Relaxed structures: amorphous SiO2/HfO2 with an oxide layer of 75% Ra and 25% Sc

Each slab has the added oxide between SiO2 below and HfO2 above. Learned potentials melted, quenched and relaxed it. DFT then relaxed only its middle, for up to 12 steps.

A slab (Hf24O105Ra6Sc2Si24), relaxed in r2SCAN:
161
Lattice="10.5 0 0 0 10.5 0 0 0 30" pbc="T T F"
O 5.676 0.878 5.31
O 5.989 3.707 5.442
O 4.788 8.552 5.526
O 7.83 5.786 5.718
O 5.156 6.067 6.073
Si 5.198 10.013 6.129
Si 5.959 2.256 6.192
Si 6.423 5.077 6.218
O -0.001 6.681 6.165
O 2.629 6.923 6.204
Si 4.192 7.309 6.432
O 2.158 2.069 6.587
O 1.403 4.589 6.582
Si 8.938 6.659 6.572
O 8.448 8.192 6.565
O 8.978 0.225 6.8
O 7.445 2.252 6.815
O 3.774 10.405 6.798
Si 1.363 6.176 6.905
O 10.113 2.678 7.108
O 6.44 9.789 7.15
O 4.737 2.256 7.292
Si 1.163 3.161 7.268
Si 3.377 1.341 7.382
Si 8.837 1.728 7.413
Si 8.029 9.513 7.358
O 6.666 4.734 7.812
O 4.245 7.67 8.03
O 8.926 6.031 8.083
O 1.363 6.406 8.533
O 6.693 7.176 8.653
O 1.645 3.34 8.824
Si 7.486 5.762 8.766
O 2.813 1.052 8.879
O 8.643 1.626 9.02
O 8.263 9.516 8.968
Si 5.213 7.354 9.27
Si 8.331 0.341 9.956
Si 0.897 5.743 9.989
O 10.095 4.785 10.098
O 7.585 5.075 10.216
O 1.536 9.743 10.203
Si 2.416 0.543 10.328
Si 2.35 3.295 10.255
O 4.864 6.176 10.336
O 5.084 8.639 10.29
O 3.989 3.223 10.387
O 6.916 0.863 10.567
O 2.028 4.829 10.755
O 1.793 1.938 10.985
O 3.814 0.286 11.114
Si 8.84 4.53 11.132
O 0.542 6.926 11.109
O 9.279 10.419 11.16
Sc 0.234 9.199 11.538
Si 4.681 9.518 11.572
Si 4.587 3.23 11.889
O 8.813 3.169 11.904
Si 5.053 6.067 11.961
Si 6.608 0.958 12.14
O 5.504 4.522 12.219
O 8.907 5.731 12.31
O 5.441 2.02 12.412
O 5.986 9.97 12.417
Si 10.277 6.564 12.592
O 3.203 3.319 12.822
O 3.646 6.206 12.795
O 6.006 7.044 12.826
O 3.755 8.92 12.803
O 1.265 9.948 12.998
O 9.934 8.015 13.08
O 7.739 1.133 13.23
O 0.691 2.358 13.624
O 0.71 5.713 13.585
Si 2.645 9.818 13.745
Si 2.262 2.334 13.851
Hf 9.131 2.371 13.984
Hf 2.5 5.112 14.035
O 3.039 0.916 14.052
Sc 7.37 5.6 14.31
Ra 8.042 9.266 14.35
Hf 4.529 7.543 14.55
O 8.191 3.884 14.666
O 2.499 3.374 15.113
O 2.776 8.923 15.055
O 5.685 6.083 15.273
O 3.051 6.292 15.426
O 5.503 9.038 15.371
O 9.148 1.179 15.623
O 8.387 6.642 15.595
Ra 0.864 7.627 16.627
Ra 2.121 1.131 16.893
O 7.94 9.044 16.954
Hf 5.755 9.583 17.305
Hf 7.705 7.052 17.45
O 0.209 9.917 17.363
Hf 8.948 0.313 17.571
Ra 4.43 5.101 17.673
O 6.85 0.674 17.814
O 5.895 7.776 17.991
O 3.954 10.036 18.084
O 3.561 2.68 18.355
O 9.442 7.141 18.447
O 7.061 5.452 18.564
O 9.736 1.772 18.794
O 2.429 7.692 19.019
Ra 9.71 4.46 19.472
O 2.142 4.763 19.465
O 1.923 0.893 19.641
Hf 2.849 9.513 19.714
O 9.036 9.973 19.711
Hf 2.673 2.894 20.066
Ra 6.198 1.634 20.197
Hf 9.666 8.027 20.241
O 4.575 6.134 20.257
Hf 0.022 0.834 20.404
Hf 6.528 5.848 20.531
Hf 2.534 6.347 20.54
O 0.542 6.659 20.724
O 7.846 7.346 20.747
O 0.817 9.354 20.808
O 0.722 2.782 20.91
O 4.327 3.401 20.941
O 7.535 4.068 20.875
O 4.265 9.191 20.897
O 6.057 0.001 22.507
O 9.55 0.003 22.508
O 2.558 5.248 22.506
O 6.056 5.251 22.505
O 9.549 5.252 22.506
O 2.557 10.498 22.506
O 2.562 2.722 22.698
O 6.062 2.724 22.703
O 9.561 2.726 22.703
O 2.563 7.972 22.699
O 6.063 7.975 22.704
O 9.56 7.976 22.703
Hf 0.812 3.838 22.99
Hf 4.312 3.839 22.99
Hf 7.81 3.842 22.993
Hf 0.812 9.088 22.991
Hf 4.313 9.089 22.991
Hf 7.811 9.092 22.995
Hf 2.562 1.253 24.09
Hf 6.062 1.254 24.093
Hf 9.561 1.256 24.093
Hf 2.562 6.502 24.088
Hf 6.062 6.502 24.092
Hf 9.561 6.505 24.091
O 0.814 2.4 24.517
O 4.31 2.401 24.517
O 7.813 2.404 24.519
O 0.808 5.209 24.458
O 4.311 5.208 24.462
O 7.807 5.212 24.465
O 0.814 7.65 24.516
O 4.311 7.65 24.517
O 7.813 7.653 24.519
O 0.808 10.459 24.46
O 4.312 10.459 24.463
O 7.807 10.463 24.467

A slab (Hf24O105Ra6Sc2Si24), relaxed in r2SCAN:
161
Lattice="10.5 0 0 0 10.5 0 0 0 30" pbc="T T F"
O 8.543 4.627 5.327
O 10.306 6.548 5.349
O 1.223 1.496 5.358
O 0.797 4.043 5.351
O 3.434 2.932 5.642
O 5.775 4.204 5.588
O 0.224 9.252 5.687
Si 10.056 5 5.831
Si 1.808 2.898 5.967
Si 1.114 0.074 6.139
Si 7.151 4.893 6.151
O 6.842 6.506 6.183
O 2.092 7.518 6.179
Si 0.482 7.724 6.231
O 2.669 10.062 6.193
Si 4.738 3.371 6.545
O 4.549 8.046 6.489
Si 3.081 8.616 6.827
Si 5.918 7.465 7.12
O 5.706 2.26 7.315
O 0.391 0.531 7.508
O 10.038 4.964 7.463
O 1.788 3.089 7.604
O 7.397 4.171 7.598
O 6.677 8.809 7.602
O 8.363 1.619 7.693
O 4.088 4.281 7.741
O 0.072 7.45 7.807
Si 7.131 2.637 8.082
Si 9.507 0.617 8.315
O 5.611 6.534 8.412
O 2.691 8.867 8.392
O 8.942 9.605 8.42
Si 2.647 4.184 8.477
O 1.87 5.605 8.466
Si 0.286 5.98 8.487
Si 7.537 9.067 8.947
O 8.263 7.756 9.582
O 10.099 1.219 9.678
O 6.906 2.401 9.664
O 2.473 3.419 9.891
O 10.001 5.946 9.871
Si 5.02 6.515 9.983
Si 2.42 8.504 9.993
O 6.995 10.213 10.028
O 3.653 7.366 10.145
O 0.777 8.052 10.307
Si 9.695 7.461 10.399
O 4.539 5.092 10.711
Si 7.075 1.247 10.806
O 6.207 7.08 10.971
O 2.747 9.525 11.163
Si 10.06 1.01 11.26
Si 1.748 3.3 11.297
O 8.54 1.608 11.564
O 0.864 4.619 11.625
O 0.837 2.028 11.796
Si 7.508 6.558 11.939
O 8.939 7.401 11.854
O 10.151 10.115 11.93
O 6.031 1.27 11.976
O 7.736 5.012 12.008
Si 3.948 4.785 12.208
O 3.105 3.331 12.297
Ra 4.956 9.606 12.608
O 2.806 5.815 12.778
Si 1.228 5.327 13.071
O 5.142 4.858 13.294
O 6.842 7.05 13.396
Ra 1.096 9.005 13.587
Ra 8.53 3.306 13.655
O 0.451 6.494 13.77
O 1.046 4.046 14.083
Sc 1.9 2.208 14.183
Si 5.918 5.981 14.189
O 3.252 0.633 14.294
O 0.319 1.262 14.928
O 4.844 6.946 14.935
O 6.743 5.117 15.283
O 2.741 2.699 15.915
O 5.657 0.252 16.012
Hf 3.755 1.01 16.14
Ra 1.214 5.333 16.413
Si 4.461 6.92 16.524
O 0.398 8.019 16.526
O 3.025 7.604 16.612
O 8.674 0.28 16.72
O 7.717 2.974 16.725
O 2.108 0.07 16.921
Hf 0.09 0.924 16.859
Hf 6.041 4.15 16.939
O 4.353 5.356 17.017
Hf 6.938 1.065 17.262
O 5.119 2.437 17.299
O 5.577 7.7 17.389
Ra 8.509 8.044 17.542
O 10.391 2.637 17.741
Hf 1.736 8.663 17.74
Sc 8.755 3.534 18.475
O 9.786 5.343 18.52
O 0.083 9.921 18.467
O 6.878 4.763 18.604
O 6.547 10.127 18.753
O 3.497 9.357 18.987
O 1.646 7.088 19.173
O 7.606 1.988 19.259
Hf 5.381 8.456 19.259
Ra 3.34 3.64 19.407
O 6.98 7.415 19.854
O 4.388 6.859 20.102
O 1.531 1.012 20.204
O 4.748 1.53 20.184
O 9.876 7.937 20.227
Hf 10.259 6.042 20.298
Hf 10.433 9.946 20.408
Hf 3.279 0.222 20.479
Hf 6.697 0.726 20.479
Hf 6.708 5.58 20.485
O 8.583 4.838 20.907
Hf 2.674 7.1 20.886
O 1.595 5.265 20.953
O 5.178 9.637 21.037
O 8.509 10.221 20.965
O 5.181 4.477 21.063
O 1.76 9.096 21.096
O 3.325 0.606 22.644
O 6.83 0.607 22.644
O 10.319 0.61 22.649
O 3.334 5.861 22.649
O 6.829 5.859 22.653
O 10.328 5.862 22.658
O 3.329 3.333 22.835
O 6.828 3.332 22.844
O 10.326 3.336 22.847
O 3.325 8.581 22.843
O 6.828 8.579 22.845
O 10.324 8.581 22.85
Hf 1.579 4.452 23.134
Hf 5.079 4.45 23.132
Hf 8.576 4.451 23.139
Hf 1.575 9.698 23.132
Hf 5.077 9.695 23.127
Hf 8.575 9.699 23.133
Hf 3.327 1.863 24.226
Hf 6.825 1.859 24.23
Hf 10.325 1.863 24.234
Hf 3.328 7.112 24.236
Hf 6.826 7.111 24.24
Hf 10.326 7.114 24.243
O 1.574 0.571 24.6
O 5.077 0.567 24.596
O 8.572 0.568 24.607
O 1.585 5.82 24.608
O 5.078 5.817 24.609
O 8.575 5.819 24.615
O 1.58 3.011 24.655
O 5.074 3.009 24.656
O 8.574 3.01 24.663
O 1.576 8.263 24.664
O 5.076 8.261 24.66
O 8.574 8.262 24.668

A slab (Hf24O105Ra6Sc2Si24), relaxed in r2SCAN:
161
Lattice="10.5 0 0 0 10.5 0 0 0 30" pbc="T T F"
O 4.267 8.167 5.299
O 4.216 2.88 5.427
O 5.078 5.465 5.353
O 3.462 0.288 5.542
O 9.48 2.924 5.739
O 1.594 2.156 5.821
O 6.843 3.628 5.792
O 1.657 8.867 5.938
Si 5.203 6.975 5.978
Si 3.259 9.254 6.049
Si 3.172 1.799 6.098
Si 5.261 3.991 6.053
O 6.788 7.422 6.081
O 10.28 0.239 6.174
O 8.656 5.58 6.262
O 9.494 8.159 6.31
Si 0.085 1.847 6.37
Si 8.335 3.964 6.366
Si 8.275 7.118 6.742
Si 0.212 9.227 6.662
O 4.516 6.729 7.418
O 3.715 9.208 7.62
O 3.427 1.845 7.709
O 4.916 3.97 7.665
O 8.313 3.641 7.947
O 0.013 2.103 7.972
O 0.502 9.185 8.28
O 8.092 7.309 8.363
Si 3.869 7.798 8.418
Si 4.4 2.756 8.638
Si 9.313 2.744 8.84
O 10.438 6.356 8.781
O 2.362 7.375 8.845
O 5.733 1.923 9.033
Si 0.791 7.755 9.063
O 8.281 1.621 9.456
Si 9.086 6.93 9.594
O 4.721 7.855 9.76
O 3.636 3.311 9.911
O 6.9 9.28 9.878
O 10.069 3.358 10.109
Si 6.815 2.004 10.235
O 10.083 8.131 10.243
Sc 8.421 10.195 10.595
O 8.137 6.306 10.705
Si 5.638 8.761 10.739
O 6.673 3.42 10.989
O 6.964 0.888 11.355
Si 3.213 2.996 11.452
O 4.622 9.799 11.457
O 3.07 1.39 11.647
O 1.786 3.718 11.642
Si 0.142 3.477 11.659
O 6.299 7.877 11.936
Si 7.348 6.649 12.099
O 8.816 9.562 12.339
O 4.42 3.616 12.379
O 9.897 4.653 12.369
Si 3.6 0.074 12.471
O 10.462 2.045 12.474
Si 6.053 3.876 12.456
O 6.4 5.449 12.552
O 2.365 9.553 12.867
O 8.459 7.07 13.207
Si 9.101 8.554 13.569
O 0.229 8.294 13.68
O 4.284 0.533 13.822
O 6.695 3.2 13.751
Ra 6.887 0.487 13.938
Si 0.136 1.919 14.122
Si 1.334 9.416 14.125
O 0.699 0.381 14.419
Ra 0.046 5.499 14.598
O 9.189 2.084 14.84
O 1.208 2.908 14.806
O 8.512 9.119 14.905
Sc 7.722 3.351 15.559
O 1.956 8.937 15.561
Ra 3.209 1.255 16.011
O 6.719 1.838 16.438
O 6.337 4.459 16.568
O 8.101 6.61 16.685
O 9.286 4.34 16.767
Ra 3.461 5.574 16.984
O 0.636 6.599 17.012
Ra 7.215 9.17 17.141
O 4.622 9.889 17.096
Si 6.795 5.849 17.3
O 5.559 6.844 17.407
Hf 1.348 8.359 17.45
Ra 10.126 2.04 17.807
O 10.466 9.605 17.846
Hf 9.484 5.906 18.15
Hf 6.076 2.586 18.185
O 4.516 3.807 18.451
O 2.92 8.177 18.734
O 2.745 0.657 18.847
O 7.441 5.364 18.75
O 7.802 2.793 18.961
Hf 4.334 9.801 18.967
O 8.59 0.307 19.119
O 5.775 0.856 19.238
O 8.417 7.691 19.182
O 2.277 4.512 19.346
O 0.509 7.457 19.486
O 9.933 4.616 19.668
Hf 9.653 9.188 19.736
O 5.791 8.723 19.817
O 0.617 2.183 20.329
Hf 4.244 4.336 20.396
Hf 7.389 0.977 20.547
O 5.87 3.108 20.555
Hf 7.572 4.279 20.556
Hf 2.037 0.858 20.687
Hf 1.047 4.053 20.714
O 5.776 5.745 20.689
Hf 6.949 7.417 20.681
Hf 2.098 7.894 20.655
O 0.796 9.693 20.772
O 3.302 9.575 21.093
O 3.105 2.692 21.186
O 3.023 6.114 21.174
O 8.217 9.546 21.208
O 8.451 2.528 21.274
O 8.395 6.035 21.271
O 1.894 0.819 22.813
O 7.144 0.816 22.814
O 1.894 4.317 22.815
O 7.142 4.318 22.815
O 1.894 7.818 22.812
O 7.144 7.814 22.812
O 4.422 0.818 23.014
O 9.674 0.815 23.013
O 4.422 4.321 23.013
O 9.672 4.312 23.014
O 4.423 7.819 23.011
O 9.672 7.816 23.011
Hf 3.311 2.569 23.298
Hf 8.561 2.564 23.299
Hf 3.311 6.07 23.298
Hf 8.562 6.065 23.297
Hf 3.311 9.567 23.298
Hf 8.562 9.566 23.298
Hf 0.65 0.814 24.401
Hf 5.897 0.816 24.4
Hf 0.648 4.313 24.4
Hf 5.896 4.318 24.401
Hf 0.647 7.814 24.399
Hf 5.899 7.816 24.399
O 1.945 2.565 24.771
O 4.751 2.57 24.826
O 7.192 2.566 24.77
O 10.004 2.563 24.825
O 1.945 6.068 24.771
O 4.754 6.07 24.825
O 7.196 6.069 24.772
O 10.005 6.064 24.823
O 1.945 9.566 24.771
O 4.753 9.567 24.825
O 7.194 9.569 24.769
O 10.004 9.564 24.825

A slab (Hf24O105Ra6Sc2Si24), relaxed in r2SCAN:
161
Lattice="10.5 0 0 0 10.5 0 0 0 30" pbc="T T F"
O 6.141 0.869 5.334
O 5.346 5.989 5.512
O 4.824 8.987 5.455
O 8.602 1.873 5.621
O 6.362 3.542 5.561
O 3.577 0.885 5.954
Si 7.016 2.098 5.961
Si 4.957 0.007 6.062
O 0.947 1.643 6.095
O 10.083 3.88 6.084
O 9.335 6.486 6.145
Si 5.143 7.518 6.122
O 1.465 5.712 6.188
Si 9.977 2.309 6.43
Si 5.979 4.816 6.49
Si 10.425 5.354 6.64
O 6.708 7.78 6.602
O 1.809 9.721 6.746
Si 2.174 0.802 6.775
Si 7.979 6.825 7.02
O 3.753 7.246 6.985
O 7.331 5.355 7.209
Si 2.366 6.455 7.339
O 6.782 2.084 7.573
O 5.356 10.391 7.66
O 5.014 4.557 7.771
O 1.222 7.476 7.884
O 9.706 1.882 7.976
Si 1.21 9.049 8.094
O 10.347 5.186 8.255
O 8.545 7.534 8.34
Si 6.513 0.741 8.431
O 2.41 1.189 8.371
O 10.334 9.829 8.369
O 7.905 10.429 8.449
O 2.702 5.34 8.466
Si 9.359 0.531 8.81
Si 4.13 4.897 9.087
O 1.929 9.405 9.492
Si 2.853 0.221 9.662
O 6.079 1.101 9.914
Si 10.147 5.463 9.907
O 4.838 6.047 9.918
Si 8.219 7.886 9.855
O 6.622 7.911 9.979
O 3.902 3.63 10.063
O 4.175 9.826 10.104
O 8.873 6.473 10.328
O 9.621 0.926 10.355
O 2.772 1.324 10.809
O 9.383 4.31 10.835
O 8.732 9.096 10.759
O 0.829 6.079 10.881
Si 5.825 6.847 10.879
Si 3.581 2.637 11.348
Si 8.925 0.03 11.527
Si 6.077 1.015 11.54
Si 4.283 9.273 11.631
O 6.855 5.891 11.684
O 4.811 7.722 11.801
O 5.089 2.219 11.945
Si 8.455 5.278 11.922
O 7.631 0.949 11.954
O 5.527 10.133 12.238
O 2.706 3.207 12.505
O 2.946 9.548 12.467
Si 0.592 6.364 12.585
O 9.439 6.433 12.685
O 9.726 10.362 12.872
O 8.174 4.342 13.194
O 1.313 7.726 13.161
Ra 0.16 2.703 13.401
O 1.104 5.188 13.505
Ra 3.978 5.237 13.586
Si 2.465 8.73 13.839
O 7.737 8.096 14.192
O 3.822 8.003 14.325
Sc 5.921 8.753 14.528
Sc 7.87 5.997 14.568
Hf 8.731 10.007 14.669
O 6.836 10.481 14.938
O 1.88 9.689 15.006
O 6.024 5.85 15.273
O 9.935 0.92 15.503
O 3.319 5.362 15.978
O 9.698 8.892 15.963
O 8.807 5.555 16.129
Ra 0.907 6.269 16.432
O 5.75 8.313 16.382
Hf 0.688 10.142 16.639
Hf 4.625 6.586 16.738
Ra 4.793 0.061 17.37
Ra 7.093 3.683 17.514
O 3.344 7.871 17.477
Ra 7.989 7.855 17.577
O 0.95 8.608 17.843
O 1.289 0.831 18.217
O 7.368 0.156 18.286
O 5.342 5.903 18.495
O 4.965 2.366 18.595
O 1.574 6.149 19.066
Hf 2.367 8.042 19.204
O 8.28 2.542 19.604
O 8.384 5.733 19.645
O 4.254 9.11 19.652
O 9.191 9.058 19.7
Hf 8.143 0.383 19.995
Hf 1.365 0.775 20.227
Hf 5.018 5.722 20.44
O 1.626 9.441 20.383
Hf 4.792 2.623 20.46
O 3.446 4.227 20.541
O 0.048 3.976 20.63
Hf 8.571 4.047 20.741
O 6.219 4.102 20.66
Hf 1.55 5.216 20.748
Hf 8.546 7.543 20.732
O 7.031 9.225 20.813
O 10.081 1.044 21.049
O 6.266 1.109 21.06
O 3.268 1.286 21.071
O 3.236 6.741 21.084
O 6.553 6.779 21.221
Hf 5.225 9.671 21.177
O 10.296 6.676 21.253
O 1.427 2.876 22.795
O 4.92 2.878 22.793
O 8.428 2.875 22.792
O 1.426 8.125 22.79
O 4.92 8.128 22.79
O 8.428 8.126 22.787
O 1.43 0.349 22.984
O 4.928 0.353 22.984
O 8.43 0.351 22.985
O 1.431 5.598 22.985
O 4.928 5.602 22.985
O 8.43 5.6 22.979
Hf 3.178 1.47 23.277
Hf 6.68 1.468 23.276
Hf 10.181 1.467 23.277
Hf 3.179 6.719 23.276
Hf 6.681 6.717 23.271
Hf 10.181 6.717 23.272
Hf 1.43 4.132 24.379
Hf 4.928 4.135 24.376
Hf 8.431 4.134 24.372
Hf 1.429 9.381 24.374
Hf 4.928 9.384 24.374
Hf 8.43 9.38 24.372
O 3.178 2.842 24.749
O 6.678 2.843 24.744
O 10.18 2.84 24.747
O 3.176 8.092 24.745
O 6.679 8.091 24.739
O 10.178 8.089 24.742
O 3.18 0.034 24.803
O 6.679 0.032 24.802
O 10.18 0.03 24.804
O 3.181 5.285 24.806
O 6.682 5.283 24.799
O 10.178 5.283 24.801

A slab (Hf24O105Ra6Sc2Si24), relaxed in r2SCAN:
161
Lattice="10.5 0 0 0 10.5 0 0 0 30" pbc="T T F"
O 1.266 4.502 5.38
O 0.423 7.21 5.488
O 9.204 5.132 5.557
O 2.024 1.841 5.705
O 6.231 4.824 5.745
O 7.524 7.031 5.814
O 1.295 9.807 5.773
Si 0.225 5.643 5.944
O 9.134 9.117 5.928
O 6.347 9.361 5.895
O 3.734 3.728 6.089
Si 2.143 3.384 6.209
Si 7.704 5.474 6.151
Si 0.193 8.676 6.213
O 3.873 10.435 6.297
Si 2.305 0.413 6.439
Si 7.675 8.526 6.375
Si 4.957 4.532 6.773
Si 5.14 9.681 6.97
O 4.251 5.845 7.412
O 0.579 5.734 7.538
O 7.866 5.01 7.7
O 4.654 8.32 7.709
O 1.551 3.405 7.751
O 0.396 8.59 7.805
O 2.048 0.667 8.022
O 5.615 3.677 7.99
O 7.579 8.41 8.001
O 5.914 10.472 8.172
O 7.849 2.363 8.439
Si 7.139 3.821 8.519
Si 4.088 7.032 8.499
Si 1.022 4.642 8.663
O 2.556 7.418 8.849
O 10.335 1.258 9.044
Si 7.001 9.549 8.995
Si 1.189 8.236 9.153
Si 1.293 0.669 9.421
O 8.168 0.01 9.536
Si 8.796 1.492 9.49
O 10.173 4.666 9.61
O 2.165 4.818 9.809
O 4.799 6.509 9.834
O 0.156 7.311 9.99
O 1.365 9.62 9.984
O 7.059 4.314 10.052
O 6.288 8.903 10.284
O 2.117 1.559 10.461
Si 10.107 5.95 10.635
O 8.96 2.163 10.949
O 8.625 6.115 11.229
Si 7.385 5.067 11.424
Si 2.054 4.839 11.453
Si 4.659 6.44 11.455
O 0.681 5.65 11.839
Si 5.743 9.048 11.803
O 6.68 1.717 11.905
O 3.389 5.586 11.915
O 4.447 7.991 11.922
Si 2.559 1.977 11.967
O 6.092 5.875 11.964
O 4.849 10.392 12.045
O 4.148 2.34 12.07
O 1.851 3.43 12.19
Si 8.123 2.347 12.334
O 7.837 3.98 12.533
Si 5.301 1.354 12.644
O 6.835 8.757 12.9
O 2.181 0.885 13.054
Sc 2.79 9.429 13.242
O 8.716 1.831 13.69
O 1.245 8.74 14.08
O 5.502 1.366 14.237
O 4.604 6.537 14.318
Ra 10.398 6.415 14.532
Sc 6.316 7.51 14.46
O 4.024 9.561 14.72
O 2.203 5.386 15.028
O 7.656 6.256 15.056
Ra 9.203 10.303 15.288
Ra 6.932 3.602 15.428
Si 3.776 5.601 15.355
O 4.471 4.157 15.561
Hf 5.403 0.046 15.842
Ra 2.272 2.655 15.767
O 6.529 8.892 15.904
O 7.067 1.083 16.639
Ra 2.292 8.69 16.585
O 0.17 1.279 16.848
O 3.88 6.468 16.794
O 3.971 0.816 16.996
O 0.073 7.155 17.114
Ra 7.22 6.669 17.762
O 5.346 4.743 18.549
Hf 7.302 0.888 18.611
O 2.165 2.212 18.614
O 1.976 4.89 18.587
O 9.279 5.126 18.637
O 5.63 10.054 18.602
O 9.066 10.177 18.567
Hf 3.774 5.999 18.733
Hf 0.28 1.14 18.767
Hf 0.443 6.286 18.805
O 1.909 10.233 18.763
Hf 3.825 1.009 19.038
O 8.649 2.312 19.01
O 2.291 7.441 19.131
O 5.743 2.062 19.167
O 4.928 7.432 19.428
O 7.477 7.931 20.046
O 0.024 7.843 20.092
Hf 2.03 3.6 20.206
Hf 5.432 3.738 20.24
Hf 9.143 3.894 20.181
O 0.288 2.575 20.275
Hf 1.827 8.99 20.29
Hf 5.721 8.958 20.264
Hf 9 9.133 20.298
O 3.728 2.457 20.534
O 3.774 10.042 20.631
O 7.268 4.586 20.699
O 3.751 5.024 20.679
O 0.362 5.074 20.736
O 0.26 10.338 20.744
O 7.323 10.453 20.707
O 5.541 3.848 22.383
O 2.038 3.857 22.38
O 9.037 3.852 22.38
O 2.033 9.103 22.38
O 5.539 9.099 22.385
O 9.029 9.102 22.383
O 2.038 1.127 22.581
O 5.538 1.124 22.588
O 9.036 1.127 22.584
O 2.036 6.379 22.566
O 5.535 6.373 22.573
O 9.033 6.377 22.57
Hf 0.285 0.013 22.869
Hf 3.786 0.013 22.876
Hf 7.287 0.01 22.877
Hf 0.284 5.262 22.858
Hf 3.784 5.26 22.863
Hf 7.285 5.258 22.863
Hf 2.038 2.599 23.966
Hf 5.54 2.595 23.97
Hf 9.039 2.598 23.968
Hf 2.034 7.843 23.959
Hf 5.536 7.84 23.964
Hf 9.034 7.841 23.962
O 0.287 3.888 24.331
O 3.785 3.886 24.335
O 7.29 3.885 24.338
O 0.281 9.132 24.334
O 3.78 9.131 24.338
O 7.283 9.129 24.343
O 0.289 1.447 24.397
O 3.787 1.447 24.402
O 7.289 1.445 24.404
O 0.286 6.691 24.386
O 3.782 6.691 24.39
O 7.285 6.689 24.39

A slab (Hf24O105Ra6Sc2Si24), relaxed in r2SCAN:
161
Lattice="10.5 0 0 0 10.5 0 0 0 30" pbc="T T F"
O 4.432 2.27 5.355
O 1.666 3.479 5.472
O 6.175 0.134 5.64
O 9.395 3.806 5.699
O 7.003 2.709 5.773
O 8.606 9.774 6.024
Si 5.783 1.675 6.082
Si 3.135 2.977 6.088
O 7.207 5.324 6.315
O 6.801 7.912 6.297
O 0.163 8.031 6.347
Si 0.353 3.848 6.423
Si 7.929 3.869 6.425
Si 7.053 9.508 6.466
O 0.58 0.2 6.58
O 3.737 4.37 6.653
O 2.503 6.864 6.8
Si 10.016 9.482 6.763
O 0.433 5.36 7.04
O 2.725 1.775 7.093
Si 6.63 6.561 7.202
Si 0.928 6.899 7.253
Si 3.577 5.791 7.399
O 5.041 6.431 7.49
Si 1.262 1.297 7.583
O 0.365 2.667 7.57
O 5.627 1.62 7.716
O 8.175 3.65 8.012
O 6.676 9.743 8.039
O 9.646 9.429 8.331
O 7.392 6.573 8.646
Si 6.426 0.661 8.774
O 2.892 5.455 8.83
O 0.65 7.372 8.808
O 1.536 0.612 9.012
O 7.923 1.244 9.037
Si 8.014 2.883 9.4
Si 10.14 8.424 9.488
O 9.435 5.5 9.972
O 6.616 3.381 10.098
Si 8.084 6.456 10.118
O 5.793 0.361 10.247
O 9.351 2.993 10.331
O 8.857 7.933 10.319
O 2.94 9.122 10.259
Si 2.706 5.2 10.395
Si 1.77 10.252 10.367
O 1.324 4.332 10.562
O 0.422 9.34 10.565
Si 10.192 4.36 10.825
O 4.193 4.732 10.886
O 2.439 6.614 11.146
Si 5.429 3.74 11.214
O 7.111 6.107 11.263
O 4.562 2.349 11.351
Si 3.138 8.014 11.461
O 1.89 0.663 11.655
Si 5.327 0.988 11.695
Ra 8.882 0.202 11.766
O 4.701 7.994 11.976
O 9.934 4.576 12.406
O 6.662 1.431 12.56
O 6.169 3.985 12.643
O 4.559 10.482 12.646
O 0.139 2.13 12.67
O 2.624 8.654 12.904
Si 1.184 0.911 13.146
Si 4.218 9.005 13.259
Si 9.968 3.364 13.528
Si 6.801 2.789 13.587
O 0.153 10.263 13.579
O 8.42 2.857 13.734
Ra 6.916 6.784 13.854
O 2.284 1.385 14.199
O 0.463 3.621 14.719
O 4.851 8.718 14.658
O 5.965 2.573 14.89
O 8.765 5.616 15.233
Ra 0.772 6.154 15.535
O 3.023 4.455 15.729
Hf 2.158 2.689 15.751
O 5.851 5.594 15.811
Ra 5.553 0.312 16.319
Sc 5.055 3.923 16.417
Ra 9.794 10.035 16.37
O 7.636 7.84 16.733
Sc 7.652 5.616 16.829
O 0.685 2.023 16.891
O 3.76 2.166 16.881
O 0.924 8.272 17.148
O 7.163 3.557 17.335
Ra 4.104 7.304 17.368
O 4.667 4.294 18.373
O 5.959 9.313 18.381
O 6.233 6.316 18.538
O 9.161 6.292 18.547
O 9.101 1.063 18.577
O 1.982 6.324 18.606
O 2.265 0.989 18.814
O 5.719 1.521 18.832
Hf 7.415 7.955 18.754
O 9.246 8.927 18.758
Hf 0.485 2.17 18.872
Hf 0.364 7.555 18.892
Hf 7.621 2.53 18.973
Hf 3.795 2.518 19.11
O 1.895 3.56 19.179
O 9.533 3.542 19.302
O 3.958 9.223 20.023
Hf 5.569 5.214 20.15
O 0.751 9.018 20.228
Hf 5.674 10.352 20.165
O 7.223 3.999 20.26
Hf 2.373 5.237 20.252
Hf 8.98 5.22 20.287
Hf 2.348 10.236 20.349
Hf 9.133 10.307 20.278
O 7.39 9.23 20.474
O 3.986 3.878 20.64
O 0.357 1.152 20.683
O 7.559 1.225 20.698
O 0.395 6.141 20.667
O 3.97 6.447 20.655
O 7.465 6.519 20.725
O 3.969 1.196 20.753
O 2.199 0.025 22.373
O 5.701 0.029 22.373
O 9.207 0.025 22.373
O 2.198 5.275 22.374
O 5.697 5.277 22.372
O 9.207 5.276 22.373
O 2.199 2.553 22.569
O 5.696 2.556 22.566
O 9.197 2.553 22.571
O 2.196 7.803 22.572
O 5.695 7.805 22.569
O 9.193 7.802 22.571
Hf 0.448 1.44 22.856
Hf 3.947 1.442 22.856
Hf 7.445 1.443 22.857
Hf 0.445 6.69 22.859
Hf 3.945 6.692 22.858
Hf 7.444 6.692 22.859
Hf 2.199 4.026 23.958
Hf 5.696 4.027 23.956
Hf 9.2 4.027 23.957
Hf 2.196 9.277 23.958
Hf 5.696 9.278 23.958
Hf 9.197 9.276 23.958
O 0.448 0.07 24.331
O 3.946 0.072 24.329
O 7.448 0.072 24.327
O 0.449 5.321 24.333
O 3.946 5.323 24.331
O 7.447 5.321 24.328
O 0.448 2.88 24.38
O 3.948 2.881 24.383
O 7.444 2.882 24.382
O 0.444 8.13 24.383
O 3.947 8.132 24.384
O 7.442 8.131 24.386
